Relaxed structures: Fm-3m GeTe(100) on Fm-3m BaO(100)

4 cells of GeTe(100) on 5 of BaO(100), with [01-1] along [01-3]; the film is strained by +3.8% and +3.8% in the plane and −0.2% along its normal. The learned potential PET-MAD placed the film on the substrate, for up to three pairs of terminations. DFT then relaxed up to 6 Å on each side of the interface, with the rest of the substrate held and the rest of the film rigid, and the same atoms of each slab alone.

The interface (35 Ba, 32 Ge, 35 O and 32 Te atoms), relaxed in r2SCAN+rVV10:
134
Lattice="3.9007 7.8013 0 -7.8013 3.9007 0 0 0 56" pbc="T T F"
Ba -3.901 3.9 7.598
Ba 0 3.9 7.598
Ba -3.901 7.8 7.598
Ba -0.001 7.8 7.598
Ba 3.9 7.8 7.598
O -1.955 1.942 7.736
O -5.856 5.843 7.736
O -1.955 5.843 7.736
O 1.946 5.843 7.736
O -1.955 9.743 7.736
O -0.007 0.004 10.269
Ba -1.947 1.954 10.327
O -3.908 3.905 10.269
O -0.007 3.905 10.269
Ba -5.848 5.855 10.327
Ba -1.947 5.855 10.327
Ba 1.953 5.855 10.327
O -3.908 7.806 10.269
O -0.007 7.806 10.269
Ba -1.947 9.755 10.327
Ba 0 0 13.107
O -1.95 1.95 13.107
Ba -3.901 3.901 13.107
Ba 0 3.901 13.107
O -5.851 5.851 13.107
O -1.95 5.851 13.107
O 1.95 5.851 13.107
Ba -3.901 7.801 13.107
Ba 0 7.801 13.107
O -1.95 9.752 13.107
O 0 0 15.866
Ba -1.95 1.95 15.866
O -3.901 3.901 15.866
O 0 3.901 15.866
Ba -5.851 5.851 15.866
Ba -1.95 5.851 15.866
Ba 1.95 5.851 15.866
O -3.901 7.801 15.866
O 0 7.801 15.866
Ba -1.95 9.752 15.866
Ba 0 0 18.624
O -1.95 1.95 18.624
Ba -3.901 3.901 18.624
Ba 0 3.901 18.624
O -5.851 5.851 18.624
O -1.95 5.851 18.624
O 1.95 5.851 18.624
Ba -3.901 7.801 18.624
Ba 0 7.801 18.624
O -1.95 9.752 18.624
Ba -1.946 1.948 21.374
Ba -1.951 5.83 21.392
Ba 1.962 5.838 21.385
Ba -5.857 5.865 21.385
Ba -1.944 9.734 21.381
O -0.053 0.033 21.493
O -0.04 3.835 21.484
O -3.84 3.854 21.46
O -3.886 7.794 21.463
O 0.042 7.85 21.477
O -5.831 5.839 23.911
O 1.921 5.845 23.906
O -1.905 5.864 23.934
O -1.97 9.795 23.918
Ba -4.002 4.003 24.177
Ba -0.086 7.687 24.178
Ba -3.871 7.798 24.207
Ba -3.82 11.585 24.191
Ba 0.135 3.964 24.255
O -1.954 1.988 24.823
Ge -2.014 1.79 26.611
Te 0.729 2.3 27.476
Te -3.048 4.407 27.523
Te 2.817 6.284 27.51
Te -1.313 8.209 27.532
Ge -6.356 3.499 27.647
Ge -0.573 5.544 27.601
Ge -4.021 7.526 27.7
Ge 0.447 2.481 30.287
Te -0.205 5.309 30.318
Te -6.046 3.359 30.372
Ge -3.33 4.42 30.351
Ge 2.484 6.489 30.357
Te -4.079 7.233 30.418
Ge -1.357 8.381 30.394
Te -2.185 1.391 30.469
Ge -2.157 1.411 33.42
Te 0.768 2.387 33.42
Ge -6.058 3.362 33.42
Te -3.132 4.337 33.42
Ge -0.207 5.312 33.42
Te 2.719 6.287 33.42
Ge -4.107 7.262 33.42
Te -1.182 8.238 33.42
Te -2.157 1.411 36.386
Ge 0.768 2.387 36.386
Te -6.058 3.362 36.386
Ge -3.132 4.337 36.386
Te -0.207 5.312 36.386
Ge 2.719 6.287 36.386
Te -4.107 7.262 36.386
Ge -1.182 8.238 36.386
Ge -2.157 1.411 39.35
Te 0.768 2.387 39.35
Ge -6.058 3.362 39.35
Te -3.132 4.337 39.35
Ge -0.207 5.312 39.35
Te 2.719 6.287 39.35
Ge -4.107 7.262 39.35
Te -1.182 8.238 39.35
Te -2.157 1.411 42.316
Ge 0.768 2.387 42.316
Te -6.058 3.362 42.316
Ge -3.132 4.337 42.316
Te -0.207 5.312 42.316
Ge 2.719 6.287 42.316
Te -4.107 7.262 42.316
Ge -1.182 8.238 42.316
Te 0.686 2.218 45.459
Te -3.215 4.168 45.459
Te 2.636 6.118 45.459
Te -1.264 8.069 45.459
Ge -2.107 1.518 45.557
Ge -6.008 3.469 45.557
Ge -0.157 5.419 45.557
Ge -4.058 7.369 45.557
Ge 0.834 2.536 48.204
Ge -3.066 4.487 48.204
Ge 2.785 6.437 48.204
Ge -1.116 8.387 48.204
Te -2.244 1.232 48.346
Te -6.144 3.182 48.346
Te -0.293 5.133 48.346
Te -4.194 7.083 48.346

The strained slab of Fm-3m GeTe(100) alone (32 Ge and 32 Te atoms), relaxed in r2SCAN+rVV10:
64
Lattice="3.9007 7.8013 0 -7.8013 3.9007 0 0 0 34.56" pbc="T T F"
Te 0.607 2.27 6.833
Te -3.108 4.281 6.835
Te 2.744 6.233 6.834
Te -1.343 8.121 6.833
Ge -2.086 1.689 6.997
Ge -6.454 3.485 6.995
Ge -0.603 5.434 6.995
Ge -4.036 7.541 6.997
Ge 0.798 2.603 9.62
Ge -3.459 4.435 9.62
Ge 2.392 6.385 9.62
Ge -1.152 8.454 9.621
Te -2.292 1.322 9.73
Te -6.07 3.312 9.728
Te -0.22 5.263 9.727
Te -4.242 7.173 9.729
Ge -2.261 1.452 12.832
Te 0.664 2.427 12.832
Ge -6.162 3.402 12.832
Te -3.237 4.377 12.832
Ge -0.311 5.353 12.832
Te 2.614 6.328 12.832
Ge -4.212 7.303 12.832
Te -1.286 8.278 12.832
Te -2.261 1.452 15.797
Ge 0.664 2.427 15.797
Te -6.162 3.402 15.797
Ge -3.237 4.377 15.797
Te -0.311 5.353 15.797
Ge 2.614 6.328 15.797
Te -4.212 7.303 15.797
Ge -1.286 8.278 15.797
Ge -2.261 1.452 18.762
Te 0.664 2.427 18.762
Ge -6.162 3.402 18.762
Te -3.237 4.377 18.762
Ge -0.311 5.353 18.762
Te 2.614 6.328 18.762
Ge -4.212 7.303 18.762
Te -1.286 8.278 18.762
Te -2.261 1.452 21.727
Ge 0.664 2.427 21.727
Te -6.162 3.402 21.727
Ge -3.237 4.377 21.727
Te -0.311 5.353 21.727
Ge 2.614 6.328 21.727
Te -4.212 7.303 21.727
Ge -1.286 8.278 21.727
Te 0.582 2.258 24.87
Te -3.319 4.208 24.87
Te 2.532 6.159 24.87
Te -1.369 8.109 24.87
Ge -2.212 1.559 24.968
Ge -6.112 3.509 24.968
Ge -0.261 5.459 24.968
Ge -4.162 7.41 24.968
Ge 0.73 2.577 27.615
Ge -3.171 4.527 27.615
Ge 2.68 6.477 27.615
Ge -1.221 8.428 27.615
Te -2.348 1.272 27.757
Te -6.249 3.223 27.757
Te -0.398 5.173 27.757
Te -4.298 7.123 27.757
